Relaxed structures from a DFT study of the Σ9 (111)/(-1-15)[1-10] asymmetric tilt grain boundary in CsCl-type NiAl

They can include metastable forms and reference structures, such as a clean host or a free molecule. Learned potentials proposed many of the starting structures, and made any amorphous part.

One form of the boundary (47 Al and 47 Ni atoms), relaxed in r2SCAN:
94
Lattice="4.05 0 0 2.025 10.5221 0.0075 0 -1.6992 26.6006" pbc="T T T"
Ni 2.025 0 0
Ni 4.05 3.525 0.007
Al 2.025 2.323 0.8
Al 4.05 5.856 0.827
Al 2.025 9.362 0.827
Ni 2.025 4.675 1.641
Ni 4.05 1.17 1.697
Ni 4.05 8.201 1.733
Al 4.05 3.508 2.406
Al 2.025 7.023 2.391
Al 2.025 -0.007 2.505
Ni 2.025 2.319 3.319
Ni 4.05 5.885 3.338
Ni 2.025 9.317 3.313
Al 2.025 4.674 4.112
Al 4.05 1.128 4.275
Al 4.05 8.254 4.403
Ni 4.05 3.526 4.72
Ni 2.025 6.936 4.701
Ni 2.025 0.113 4.941
Al 2.025 2.494 5.771
Ni 2.025 9.446 5.795
Al 4.05 5.663 5.913
Al 2.025 7.364 6.911
Ni 4.05 3.168 7.086
Al 4.05 9.36 7.153
Ni 2.025 4.961 7.375
Al 4.05 0.778 7.491
Ni 4.05 6.892 8.143
Al 2.025 2.679 8.388
Ni 2.025 9.055 8.558
Al 4.05 4.64 8.916
Ni 2.025 0.336 9.172
Al 2.025 6.561 9.469
Ni 4.05 2.242 9.636
Al 4.05 8.533 9.96
Ni 2.025 4.231 10.314
Al 4.05 -0.046 10.529
Ni 4.05 6.191 10.827
Al 2.025 1.887 11.087
Ni 2.025 8.152 11.351
Al 4.05 3.829 11.645
Ni 2.025 -0.455 11.929
Al 2.025 5.802 12.211
Ni 4.05 1.499 12.439
Al 4.05 7.739 12.751
Ni 2.025 3.437 13.035
Al 4.05 -0.84 13.301
Ni 4.05 5.405 13.567
Al 2.025 1.103 13.85
Ni 2.025 7.343 14.163
Al 4.05 3.04 14.39
Ni 4.05 9.296 14.672
Al 2.025 5.012 14.957
Ni 4.05 0.69 15.25
Al 4.05 6.955 15.515
Ni 2.025 2.65 15.775
Al 2.025 8.888 16.073
Ni 4.05 4.611 16.288
Al 2.025 0.309 16.642
Ni 2.025 6.599 16.966
Al 4.05 2.281 17.133
Ni 4.05 8.506 17.43
Al 2.025 4.202 17.686
Ni 4.05 -0.213 18.044
Al 4.05 6.163 18.213
Ni 2.025 1.95 18.459
Al 2.025 8.064 19.111
Ni 4.05 3.881 19.227
Al 2.025 -0.518 19.449
Ni 2.025 5.674 19.515
Al 4.05 1.478 19.691
Al 2.025 3.179 20.689
Ni 4.05 -0.604 20.807
Al 4.05 6.348 20.831
Ni 4.05 8.729 21.66
Ni 4.05 1.905 21.901
Ni 2.025 5.316 21.882
Al 2.025 0.588 22.198
Al 2.025 7.714 22.327
Al 4.05 4.168 22.49
Ni 4.05 -0.475 23.289
Ni 2.025 2.957 23.264
Ni 4.05 6.523 23.283
Al 4.05 8.849 24.097
Al 4.05 1.819 24.211
Al 2.025 5.334 24.196
Ni 2.025 0.641 24.869
Ni 2.025 7.672 24.904
Ni 4.05 4.167 24.961
Al 4.05 -0.52 25.775
Al 2.025 2.985 25.775
Al 4.05 6.518 25.802
Ni 2.025 5.317 26.595

One form of the boundary (98 Al and 98 Ni atoms), relaxed in r2SCAN:
196
Lattice="8.0999 0 -0.0025 2.025 10.5221 -0.0094 1.9506 -3.9392 27.6432" pbc="T T T"
Ni 6.079 0.051 0.046
Ni 2.04 6.977 0.027
Ni 6.064 7.02 0.054
Al 2.022 2.328 0.683
Al 4.054 5.829 0.844
Al 6.076 2.371 0.866
Al 8.098 5.867 0.92
Al 2.018 9.345 0.895
Al 6.078 9.351 0.896
Ni 2.033 4.649 1.523
Ni 4.025 1.176 1.557
Ni 8.122 1.2 1.556
Ni 4.047 8.148 1.605
Ni 6.075 4.713 1.664
Ni 8.099 8.201 1.783
Al 4.071 3.524 2.439
Al 2.015 -0.03 2.453
Al 6.074 0.043 2.501
Al 8.073 3.542 2.468
Al 2.021 6.993 2.517
Al 6.071 7.025 2.536
Ni 2.023 2.351 3.072
Ni 6.071 2.409 3.442
Ni 4.076 5.823 3.416
Ni 10.088 9.344 3.421
Ni 6.096 9.368 3.421
Ni 8.06 5.876 3.486
Al 4.023 1.178 3.983
Al 8.105 1.181 3.981
Al 2.014 4.665 3.961
Al 4.033 8.183 4.034
Al 6.071 4.716 4.209
Al 8.107 8.194 4.268
Ni 4.034 3.508 4.941
Ni 2 -0.068 4.976
Ni 6.057 0.008 4.98
Ni 8.073 3.56 4.987
Ni 2.035 6.946 4.981
Ni 6.059 7.058 4.982
Al 1.997 2.352 5.477
Al 6.05 2.529 5.961
Al 4.142 5.676 6.041
Al 8.037 5.883 6.056
Al 5.965 9.313 6.148
Al 10.168 9.284 6.125
Ni 4.064 1.193 6.282
Ni 8.032 1.19 6.276
Ni 1.995 4.582 6.288
Ni 4.029 7.945 6.298
Ni 8.052 8.263 6.694
Al 6.05 0.137 7.388
Al 1.991 0.666 7.382
Ni 6.025 6.977 7.451
Ni 10.125 7.032 7.476
Al 3.814 3.128 7.589
Al 8.266 3.142 7.58
Al 6.044 4.774 8.27
Ni 3.982 9.077 8.3
Al 1.987 4.894 8.536
Ni 4.001 0.599 8.699
Ni 8.076 0.633 8.702
Ni 6.038 2.397 8.711
Al 4.033 6.73 8.798
Al 8.054 6.786 8.78
Ni 1.981 2.512 9.213
Al 9.911 8.779 9.229
Al 6.16 8.732 9.259
Ni 4.036 4.379 9.735
Ni 8.042 4.4 9.732
Al 1.985 0.167 10.042
Al 6.03 0.201 10.026
Ni 6.061 6.377 10.174
Ni 10.062 6.525 10.225
Al 4.054 2.114 10.523
Al 8.012 2.131 10.527
Ni 3.996 8.334 10.77
Ni 8.059 8.337 10.836
Al 6.037 4.021 11.038
Al 1.986 4.08 11.115
Ni 4.034 -0.261 11.314
Ni 8.032 -0.228 11.307
Al 4.008 6.008 11.584
Al 8.063 6.007 11.604
Ni 1.979 1.731 11.898
Ni 6.036 1.721 11.964
Al 6.02 7.943 12.131
Al 10.09 7.978 12.176
Ni 4.029 3.658 12.441
Ni 8.042 3.668 12.45
Al 1.979 -0.623 12.709
Al 6.038 -0.615 12.741
Ni 6.034 5.629 12.955
Ni 10.085 5.644 12.989
Al 3.999 1.317 13.276
Al 8.067 1.322 13.284
Ni 4.01 7.561 13.532
Ni 8.056 7.577 13.562
Al 6.034 3.28 13.82
Al 10.083 3.28 13.818
Ni 4.011 -1.017 14.079
Ni 8.057 -1.001 14.108
Al 4 5.237 14.356
Al 8.068 5.242 14.364
Ni 1.982 0.916 14.651
Ni 6.033 0.931 14.685
Al 6.029 7.175 14.899
Al 10.088 7.182 14.932
Ni 4.025 2.892 15.191
Ni 8.038 2.902 15.2
Al 1.977 -1.418 15.464
Al 6.047 -1.383 15.509
Ni 6.031 4.838 15.677
Ni 10.088 4.828 15.742
Al 4.004 0.553 16.037
Al 8.059 0.552 16.056
Ni 4.035 6.787 16.334
Ni 8.033 6.82 16.326
Al 10.081 2.479 16.525
Al 6.03 2.538 16.603
Ni 4.008 -1.778 16.805
Ni 8.071 -1.774 16.87
Al 4.055 4.429 17.114
Al 8.013 4.446 17.118
Ni 2.005 0.035 17.415
Ni 6.006 0.182 17.466
Al 6.037 6.359 17.615
Al 10.082 6.393 17.598
Ni 4.025 2.16 17.909
Ni 8.031 2.18 17.905
Al 2.156 -2.219 18.412
Al 5.907 -2.173 18.381
Ni 10.086 4.048 18.427
Al 8.034 -0.17 18.843
Al 4.013 -0.227 18.86
Ni 6.03 4.163 18.929
Ni 3.991 5.927 18.938
Ni 8.066 5.961 18.941
Al 10.08 1.666 19.105
Ni 8.085 -2.518 19.341
Al 6.023 1.786 19.371
Al 3.801 3.417 20.061
Al 8.253 3.432 20.052
Ni 1.942 -0.472 20.165
Ni 6.042 -0.417 20.189
Al 10.076 5.894 20.258
Al 6.017 6.423 20.253
Ni 4.016 -1.703 20.946
Ni 8.038 -1.385 21.342
Ni 10.072 1.978 21.352
Ni 4.035 5.369 21.364
Ni 8.003 5.367 21.359
Al 6.102 -2.753 21.493
Al 1.899 -2.724 21.516
Al 4.03 0.677 21.585
Al 7.925 0.883 21.599
Al 6.017 4.031 21.68
Al 10.07 4.208 22.164
Ni 6.008 -0.498 22.659
Ni 10.032 -0.386 22.659
Ni 3.994 3 22.653
Ni 8.033 3.052 22.7
Ni 6.01 6.552 22.66
Ni 10.068 6.628 22.664
Al 3.96 -1.634 23.372
Al 5.996 1.844 23.431
Al 8.034 -1.623 23.606
Al 10.053 1.894 23.679
Al 3.962 5.379 23.659
Al 8.044 5.382 23.657
Ni 1.979 -2.784 24.219
Ni 5.971 -2.809 24.219
Ni 4.007 0.684 24.154
Ni 7.991 0.736 24.224
Ni 5.996 4.151 24.199
Ni 10.044 4.208 24.568
Al 5.996 -0.465 25.104
Al 10.046 -0.433 25.124
Al 5.993 6.517 25.139
Al 3.994 3.018 25.173
Al 7.996 3.036 25.201
Al 10.052 6.59 25.187
Ni 3.968 -1.641 25.858
Ni 8.02 -1.588 26.036
Ni 5.992 1.847 25.976
Ni 10.034 1.911 26.117
Ni 3.945 5.36 26.085
Ni 8.042 5.384 26.084
Al 5.989 -2.791 26.744
Al 10.049 -2.785 26.745
Al 3.969 0.693 26.72
Al 8.013 0.731 26.796
Al 5.991 4.189 26.775
Al 10.045 4.232 26.958
Ni 6.003 -0.46 27.586
Ni 10.027 -0.417 27.613
Ni 5.989 6.509 27.594

One form of the boundary (49 Al and 49 Ni atoms), relaxed in r2SCAN:
98
Lattice="4.05 0 0 2.025 10.5221 -0.0072 -2.025 -3.5623 27.6807" pbc="T T T"
Ni 1.012 1.735 0.04
Ni 3.037 5.261 0
Al 3.037 7.605 0.775
Al 3.037 0.59 0.882
Al 1.012 4.085 0.877
Ni 5.062 6.445 1.58
Ni 3.037 9.934 1.581
Ni 3.037 2.915 1.7
Al 1.012 1.75 2.526
Al 3.037 5.255 2.478
Al 5.062 8.788 2.453
Ni 3.037 7.607 3.23
Ni 3.037 0.605 3.423
Ni 1.012 4.087 3.384
Al 5.062 6.447 4.026
Al 3.037 9.935 4.015
Al 3.037 2.916 4.196
Ni 1.012 1.709 4.998
Ni 3.037 5.244 4.976
Ni 5.062 8.827 4.983
Al 3.037 7.607 5.711
Al 1.012 4.06 5.944
Al 3.037 0.659 6.08
Ni 1.012 -0.66 6.35
Ni 1.012 6.463 6.35
Ni 3.037 3.048 6.63
Al 3.037 5.457 7.414
Ni 1.012 1.85 7.463
Al 5.062 8.58 7.556
Al 1.012 -0.23 8.56
Ni 1.012 6.106 8.734
Al 3.037 1.761 8.817
Ni 3.037 7.903 9.048
Al 1.012 3.712 9.128
Ni 3.037 -0.701 9.795
Al 3.037 5.609 10.031
Ni 1.012 1.467 10.216
Al 1.012 7.574 10.564
Ni 3.037 3.273 10.815
Al 1.012 -1.016 11.123
Ni 1.012 5.173 11.29
Al 3.037 0.947 11.614
Ni 3.037 7.17 11.936
Al 1.012 2.892 12.179
Ni 3.037 -1.399 12.482
Al 3.037 4.827 12.728
Ni 1.012 0.576 13.009
Al 1.012 6.767 13.283
Ni 3.037 2.492 13.589
Al 3.037 8.732 13.832
Ni 1.012 4.449 14.09
Al 3.037 0.174 14.395
Ni 3.037 6.364 14.67
Al 1.012 2.114 14.951
Ni 1.012 8.34 15.196
Al 3.037 4.049 15.499
Ni 1.012 -0.23 15.742
Al 1.012 5.994 16.065
Ni 3.037 1.768 16.388
Al 3.037 7.957 16.555
Ni 1.012 3.668 16.864
Al 3.037 -0.633 17.114
Ni 3.037 5.474 17.462
Al 1.012 1.332 17.647
Ni 1.012 7.642 17.883
Ni 1.012 -0.963 18.63
Al 3.037 3.229 18.55
Ni 3.037 0.835 18.944
Al 1.012 5.179 18.861
Al 3.037 7.171 19.118
Al -1.012 -1.639 20.122
Ni 3.037 5.091 20.216
Al 1.012 1.484 20.264
Ni 1.012 3.892 21.048
Ni 3.037 0.478 21.328
Ni 3.037 7.601 21.328
Al 1.012 6.282 21.598
Al 3.037 2.881 21.735
Al 1.012 -0.666 21.967
Ni -1.012 -1.886 22.695
Ni 1.012 1.697 22.702
Ni 3.037 5.232 22.68
Al 1.012 4.025 23.482
Al 1.012 -2.995 23.663
Al -1.012 0.494 23.653
Ni 3.037 2.854 24.294
Ni 1.012 6.335 24.255
Ni 1.012 -0.666 24.448
Al -1.012 -1.847 25.225
Al 1.012 1.686 25.201
Al 3.037 5.191 25.152
Ni 1.012 4.026 25.978
Ni 1.012 -2.993 26.097
Ni -1.012 0.496 26.098
Al 3.037 2.856 26.801
Al 1.012 6.351 26.796
Al 1.012 -0.664 26.903
Ni 3.037 5.206 27.638

One form of the boundary (47 Al and 47 Ni atoms), relaxed in r2SCAN:
94
Lattice="4.05 0 0 2.025 10.5221 -0.0047 0 0.6802 26.5997" pbc="T T T"
Al 1.012 5.261 0
Al 3.037 1.759 0.06
Ni 1.012 0.578 0.799
Ni 5.062 7.615 0.762
Ni 3.037 4.093 0.859
Al 3.037 6.421 1.63
Al 5.062 9.946 1.65
Al 1.012 2.919 1.699
Ni 3.037 8.768 2.409
Ni 1.012 5.251 2.525
Ni 3.037 1.76 2.59
Al 1.012 0.573 3.217
Al 5.062 7.598 3.2
Al 3.037 4.072 3.364
Ni 3.037 6.392 4.14
Ni 1.012 2.86 4.163
Ni 5.062 9.969 4.165
Al 3.037 8.75 4.895
Al 1.012 5.206 5.108
Al 3.037 1.807 5.257
Ni 1.012 0.481 5.533
Ni 5.062 7.605 5.521
Ni 3.037 4.199 5.801
Ni 1.012 2.998 6.629
Al 3.037 6.598 6.586
Al 5.062 9.724 6.74
Al 1.012 0.924 7.739
Ni 5.062 7.257 7.902
Al 3.037 2.918 7.996
Ni 3.037 9.055 8.229
Al 1.012 4.86 8.304
Ni 3.037 0.459 8.97
Al 3.037 6.761 9.206
Ni 1.012 2.613 9.399
Al 5.062 8.725 9.738
Ni 3.037 4.428 9.998
Al 3.037 10.658 10.302
Ni 5.062 6.324 10.448
Al 3.037 2.103 10.799
Ni 3.037 8.321 11.131
Al 1.012 4.048 11.365
Ni 5.062 10.274 11.644
Al 3.037 5.977 11.913
Ni 1.012 1.718 12.206
Al 5.062 7.912 12.458
Ni 3.037 3.652 12.761
Al 3.037 9.885 13.033
Ni 1.012 5.595 13.3
Al 3.037 1.305 13.567
Ni 3.037 7.539 13.839
Al 1.012 3.278 14.142
Ni 5.062 9.472 14.394
Al 3.037 5.213 14.687
Ni 1.012 0.916 14.956
Al 5.062 7.142 15.235
Ni 3.037 2.869 15.469
Al 3.037 9.088 15.801
Ni 1.012 4.866 16.152
Al 3.037 0.532 16.298
Ni 3.037 6.763 16.602
Al 1.012 2.466 16.862
Ni 5.062 8.577 17.201
Al 3.037 4.429 17.394
Ni 3.037 10.732 17.63
Al 5.062 6.33 18.296
Ni 3.037 2.135 18.371
Al 3.037 8.272 18.604
Ni 1.012 3.933 18.699
Al 5.062 10.266 18.861
Al 1.012 1.466 19.86
Al 3.037 4.593 20.014
Ni 5.062 8.192 19.971
Ni 3.037 6.992 20.799
Ni 1.012 3.585 21.079
Ni 5.062 10.709 21.067
Al 3.037 9.383 21.343
Al 5.062 5.984 21.492
Al 3.037 2.44 21.705
Ni 1.012 1.221 22.435
Ni 5.062 8.33 22.437
Ni 3.037 4.798 22.46
Al 3.037 7.118 23.236
Al 1.012 3.592 23.4
Al 5.062 10.617 23.383
Ni 3.037 9.431 24.01
Ni 5.062 5.939 24.075
Ni 3.037 2.422 24.191
Al 5.062 8.271 24.901
Al 1.012 1.244 24.95
Al 3.037 4.769 24.97
Ni 3.037 7.097 25.741
Ni 1.012 3.576 25.838
Ni 5.062 10.613 25.801
Al 3.037 9.431 26.541

One form of the boundary (94 Al and 94 Ni atoms), relaxed in r2SCAN:
188
Lattice="8.0999 0 0.006 2.025 10.5221 0.0101 2.1344 -3.3477 26.5767" pbc="T T T"
Al 7.094 5.27 0.019
Al 5.062 8.752 0.105
Al 9.113 8.756 0.055
Ni 5.061 4.107 0.738
Ni 3.051 0.615 0.758
Ni 7.068 0.6 0.774
Ni 1.013 4.104 0.8
Ni 3.034 7.575 0.839
Ni 7.086 7.591 0.935
Al 3.034 2.941 1.579
Al 7.095 2.948 1.624
Al 5.066 6.403 1.715
Al 9.109 6.411 1.682
Al 3.038 9.933 1.659
Al 7.085 9.918 1.683
Ni 5.054 1.768 2.336
Ni 1.023 1.807 2.431
Ni 3.012 5.222 2.558
Ni 7.117 5.259 2.628
Ni 5.081 8.735 2.632
Ni 9.093 8.749 2.581
Al 3.04 0.569 3.165
Al 7.094 0.582 3.173
Al 5.066 4.064 3.169
Al 9.113 4.087 3.336
Al 3.042 7.576 3.252
Al 7.071 7.541 3.447
Ni 3.076 2.875 4.096
Ni 7.078 2.918 4.144
Ni 9.128 6.402 4.127
Ni 3.05 9.893 4.125
Ni 5.029 6.325 4.179
Ni 7.088 9.821 4.179
Al 5.079 1.676 4.807
Al 1.031 1.874 4.909
Al 2.936 5.051 5.205
Al 7.136 5.244 5.225
Al 9.175 8.675 5.25
Al 5.009 8.635 5.344
Ni 3.053 0.533 5.455
Ni 7.11 0.547 5.457
Ni 5.074 3.936 5.483
Ni 3.013 7.336 5.517
Ni 7.127 7.628 5.909
Al 1.025 -0.125 6.535
Al 5.099 -0.424 6.58
Ni 9.152 6.33 6.601
Ni 5.059 6.373 6.667
Al 3.185 2.468 6.774
Al 7.007 2.489 6.768
Al 9.15 4.155 7.452
Ni 3.281 8.367 7.555
Al 5.11 4.213 7.718
Ni 3.078 -0.02 7.885
Ni 7.121 0.013 7.887
Al 3.055 6.052 7.976
Al 7.16 6.117 7.965
Ni 9.159 1.853 8.186
Ni 5.094 1.811 8.312
Al 5.407 8.116 8.415
Al 9.082 8.105 8.398
Ni 3.042 3.72 8.91
Ni 7.172 3.735 8.898
Al 1.056 -0.464 9.209
Al 5.133 -0.476 9.232
Ni 5.142 5.847 9.408
Ni 9.155 5.766 9.356
Al 3.078 1.466 9.732
Al 7.143 1.474 9.734
Ni 3.128 7.684 9.974
Ni 7.19 7.677 10.03
Al 5.116 3.405 10.278
Al 9.16 3.397 10.253
Ni 3.103 -0.898 10.485
Ni 7.144 -0.912 10.483
Al 7.156 5.345 10.786
Al 3.099 5.355 10.773
Ni 5.111 1.084 11.139
Ni 9.163 1.067 11.117
Al 9.204 7.289 11.33
Al 5.139 7.317 11.357
Ni 3.082 3.019 11.622
Ni 7.15 3.016 11.629
Al 1.076 -1.275 11.907
Al 5.127 -1.272 11.923
Ni 5.128 4.982 12.17
Ni 9.186 4.957 12.179
Al 3.086 0.672 12.47
Al 7.144 0.663 12.468
Ni 3.111 6.917 12.712
Ni 7.173 6.908 12.732
Al 5.121 2.637 13.027
Al 9.17 2.623 13.027
Ni 3.095 -1.651 13.295
Ni 9.184 8.847 13.283
Al 3.109 4.573 13.551
Al 7.158 4.559 13.551
Ni 5.106 0.288 13.846
Ni 9.168 0.279 13.865
Al 5.135 6.534 14.11
Al 9.193 6.524 14.108
Ni 3.093 2.239 14.399
Ni 7.151 2.214 14.408
Al 7.152 8.468 14.655
Al 11.203 8.471 14.671
Ni 5.129 4.18 14.949
Ni 9.197 4.177 14.956
Al 3.074 -0.093 15.248
Al 7.14 -0.121 15.221
Ni 7.168 6.112 15.439
Ni 3.116 6.129 15.461
Al 9.18 1.841 15.805
Al 5.123 1.851 15.792
Ni 5.135 8.108 16.095
Ni 9.176 8.095 16.093
Al 3.118 3.799 16.325
Al 7.163 3.791 16.3
Ni 5.089 -0.48 16.548
Ni 9.151 -0.488 16.604
Al 5.136 5.722 16.843
Al 9.201 5.73 16.846
Ni 7.137 1.349 17.17
Ni 3.124 1.43 17.222
Al 7.145 7.672 17.346
Al 11.223 7.66 17.369
Ni 5.107 3.461 17.68
Ni 9.237 3.476 17.668
Al 3.197 -0.909 18.18
Al 6.872 -0.92 18.163
Ni 7.185 5.385 18.266
Ni 3.12 5.343 18.391
Al 5.119 1.079 18.613
Al 9.224 1.144 18.602
Ni 5.158 7.183 18.691
Ni 9.201 7.216 18.693
Al 7.169 2.983 18.859
Ni 8.998 -1.171 19.023
Al 3.129 3.041 19.126
Al 5.272 4.707 19.81
Al 9.094 4.728 19.804
Ni 7.22 0.823 19.911
Ni 3.127 0.866 19.977
Al 11.254 7.321 20.043
Al 7.18 7.62 19.997
Ni 5.152 -0.432 20.669
Ni 9.266 -0.14 21.061
Ni 7.205 3.261 21.095
Ni 5.169 6.649 21.121
Ni 9.226 6.663 21.123
Al 7.27 -1.439 21.233
Al 3.104 -1.479 21.328
Al 5.143 1.952 21.353
Al 9.343 2.145 21.373
Al 11.248 5.322 21.669
Al 7.2 5.52 21.771
Ni 5.191 -2.625 22.399
Ni 7.25 0.871 22.399
Ni 5.201 4.278 22.434
Ni 9.229 -2.697 22.453
Ni 3.151 0.794 22.451
Ni 9.203 4.321 22.481
Al 5.208 -0.344 23.13
Al 3.166 3.109 23.242
Al 9.237 -0.38 23.326
Al 7.213 3.132 23.409
Al 5.185 6.614 23.405
Al 9.239 6.627 23.413
Ni 7.198 -1.539 23.946
Ni 5.162 1.937 23.95
Ni 3.186 -1.553 23.997
Ni 9.267 1.974 24.019
Ni 11.256 5.389 24.147
Ni 7.225 5.428 24.242
Al 5.194 -2.722 24.894
Al 9.241 -2.737 24.919
Al 3.17 0.785 24.896
Al 7.213 0.793 24.863
Al 5.184 4.248 24.953
Al 9.245 4.255 24.999
Ni 5.193 -0.395 25.643
Ni 9.245 -0.379 25.738
Ni 7.218 3.089 25.84
Ni 11.266 3.092 25.778
Ni 5.211 6.596 25.803
Ni 9.228 6.581 25.82
Al 3.166 -1.56 26.523
Al 7.217 -1.556 26.473
Al 5.185 1.926 26.559

One form of the boundary (53 Al and 53 Ni atoms), relaxed in r2SCAN:
106
Lattice="4.05 0 0 2.025 10.5221 0.0024 -2.025 0.8046 30.0516" pbc="T T T"
Ni 2.025 0 0
Ni 4.05 3.512 -0.002
Ni 2.025 7.017 0.001
Al 2.025 2.335 0.82
Al 4.05 5.851 0.827
Al 2.025 9.35 0.846
Ni 4.05 1.167 1.636
Ni 2.025 4.68 1.642
Ni 4.05 8.19 1.678
Al 4.05 3.495 2.447
Al 2.025 7.024 2.455
Al 4.05 10.512 2.455
Ni 2.025 2.314 3.339
Ni 4.05 5.857 3.314
Ni 2.025 9.33 3.408
Al 2.025 4.655 4.085
Al 0 1.171 4.171
Al 4.05 8.175 4.22
Ni 4.05 3.525 4.842
Ni 2.025 6.965 4.837
Ni 4.05 10.516 4.818
Al 2.025 2.259 5.898
Al 4.05 5.887 5.892
Al 2.025 9.408 5.979
Ni 2.025 4.698 6.446
Ni 4.05 3.491 7.196
Ni 4.05 10.504 7.222
Ni 2.025 6.955 7.274
Al 4.05 8.162 7.54
Al 0 1.23 7.855
Al 2.025 3.271 8.452
Ni 2.025 9.386 8.533
Al 4.05 5.405 8.708
Ni 2.025 0.99 9.394
Al 2.025 7.219 9.585
Ni 0 2.993 9.77
Al 4.05 9.191 10.058
Ni 2.025 4.912 10.325
Al 0 0.581 10.607
Ni 4.05 6.772 10.919
Al 2.025 2.577 11.183
Ni 2.025 8.778 11.431
Al 4.05 4.495 11.71
Ni 4.05 10.746 11.995
Al 2.025 6.437 12.287
Ni 0 2.182 12.528
Al 4.05 8.389 12.807
Ni 2.025 4.103 13.112
Al 2.025 10.356 13.366
Ni 4.05 6.039 13.659
Al 2.025 1.773 13.928
Ni 2.025 8.021 14.182
Al 0 3.704 14.486
Ni 4.05 9.962 14.721
Al 2.025 5.667 15.026
Ni 0 1.372 15.33
Al 4.05 7.63 15.565
Ni 2.025 3.312 15.869
Al 2.025 9.561 16.123
Ni 0 5.294 16.393
Al 2.025 0.978 16.685
Ni 2.025 7.23 16.939
Al 0 2.945 17.244
Ni 4.05 9.152 17.523
Al 2.025 4.897 17.764
Ni 0 0.588 18.057
Al 0 6.839 18.342
Ni 2.025 2.555 18.62
Al 2.025 8.757 18.869
Ni 0 4.561 19.133
Al 4.05 10.752 19.444
Ni 2.025 6.421 19.726
Al 0 2.142 19.994
Ni 4.05 8.341 20.281
Al 2.025 4.114 20.467
Ni 2.025 10.343 20.658
Al 0 5.928 21.344
Ni 2.025 1.948 21.519
Al 2.025 8.062 21.6
Al 4.05 10.104 22.196
Al 0 3.171 22.512
Ni 0 0.829 22.829
Ni 2.025 4.379 22.778
Ni 0 7.843 22.855
Ni 2.025 6.635 23.606
Al 2.025 1.925 24.072
Al 0 5.447 24.16
Al 2.025 9.074 24.153
Ni 0 0.818 25.233
Ni 2.025 4.369 25.214
Ni 0 7.809 25.21
Al 0 3.158 25.832
Al 4.05 10.163 25.88
Al 2.025 6.679 25.967
Ni 2.025 2.004 26.643
Ni 0 5.476 26.737
Ni 2.025 9.019 26.712
Al 0 0.821 27.597
Al 2.025 4.31 27.597
Al 0 7.838 27.604
Ni 0 3.143 28.374
Ni 2.025 6.654 28.409
Ni 0 10.166 28.416
Al 2.025 1.983 29.205
Al 0 5.483 29.224
Al 2.025 8.999 29.232
